Relaxed surfaces of TiTa2ZnC2 (P63/mmc)

Miller indices refer to the conventional cell with roughly a = 3.1 Å, c = 18.5 Å. A slab's termination, or an adsorbate's site, needn't be the most stable one. Unless it was free, the lattice is the bulk crystal's, which may come from another functional.

A (0001) slab (4 C, 4 Ta, 2 Ti and 2 Zn atoms), relaxed in r2SCAN with the first 5 atoms held:
12
Lattice="3.1335 0 0 -1.5667 2.7137 0 0 0 31.0159" pbc="T T F"
Ta 1.567 0.905 12.23
Zn 0 0 14.415
Ta 1.567 0.905 16.601
C 0 1.809 17.712
Ti 0 0 18.991
Ta 0 1.809 7.461
C 1.567 0.905 8.545
Ti 0 0 9.845
C 0 1.809 11.118
C 1.567 0.905 20.268
Ta 0 1.809 21.39
Zn 0 0 23.511

A (10-10) slab (16 C, 16 Ta, 8 Ti and 8 Zn atoms), relaxed in r2SCAN with the first 24 atoms held:
48
Lattice="3.1335 0 0 0 18.301 0 0 0 28.4683" pbc="T T F"
C 1.567 1.279 11.973
C 1.567 7.872 11.973
Ta 1.567 11.541 11.973
Ta 1.567 15.911 11.973
Ti 0 0 12.877
Zn 0 4.575 12.877
Ti 0 9.151 12.877
Zn 0 13.726 12.877
Ta 1.567 2.39 13.782
Ta 1.567 6.76 13.782
C 1.567 10.429 13.782
C 1.567 17.022 13.782
C 0 1.279 14.686
C 0 7.872 14.686
Ta 0 11.541 14.686
Ta 0 15.911 14.686
Ti 1.567 0 15.591
Zn 1.567 4.575 15.591
Ti 1.567 9.151 15.591
Zn 1.567 13.726 15.591
Ta 0 2.39 16.496
Ta 0 6.76 16.496
C 0 10.429 16.496
C 0 17.022 16.496
Zn 0 4.575 8.514
Ta 1.567 2.338 8.602
Ta 1.567 6.812 8.602
C 0 1.083 9.203
C 0 8.068 9.203
Ti 1.567 9.172 10.271
Ti 1.567 18.279 10.271
Zn 1.567 4.575 10.552
Ta 0 2.393 11.046
Ta 0 6.758 11.046
C 0 10.531 11.023
C 0 16.921 11.023
C 1.567 1.38 17.445
C 1.567 7.77 17.445
Ta 1.567 11.543 17.422
Ta 1.567 15.908 17.422
Zn 0 13.726 17.916
Ti 0 0.022 18.197
Ti 0 9.129 18.197
C 1.567 10.233 19.265
C 1.567 17.218 19.265
Ta 0 11.489 19.866
Ta 0 15.963 19.866
Zn 1.567 13.726 19.954
